Relaxed structures from a DFT study of a free-standing 0.42 nm thick (110) film of IrAl (Pm-3m); 2 atomic layers

They can include metastable forms, forms that only their symmetry keeps from distorting, and reference structures, such as a clean host or a free molecule. Many lattices were held, and may come from another functional.

A film (2 Al and 2 Ir atoms), relaxed in PBEsol:
4
Lattice="2.994 0 0 0 4.2341 0 0 0 17.1" pbc="T T F"
Al 1.497 0 7.453
Ir 0 2.117 7.548
Ir 0 0 9.552
Al 1.497 2.117 9.647

A film (2 Al and 2 Ir atoms), relaxed in r2SCAN:
4
Lattice="2.994 0 0 0 4.2341 0 0 0 17.1" pbc="T T F"
Al 1.497 0 7.479
Ir 0 2.117 7.53
Ir 0 0 9.57
Al 1.497 2.117 9.621
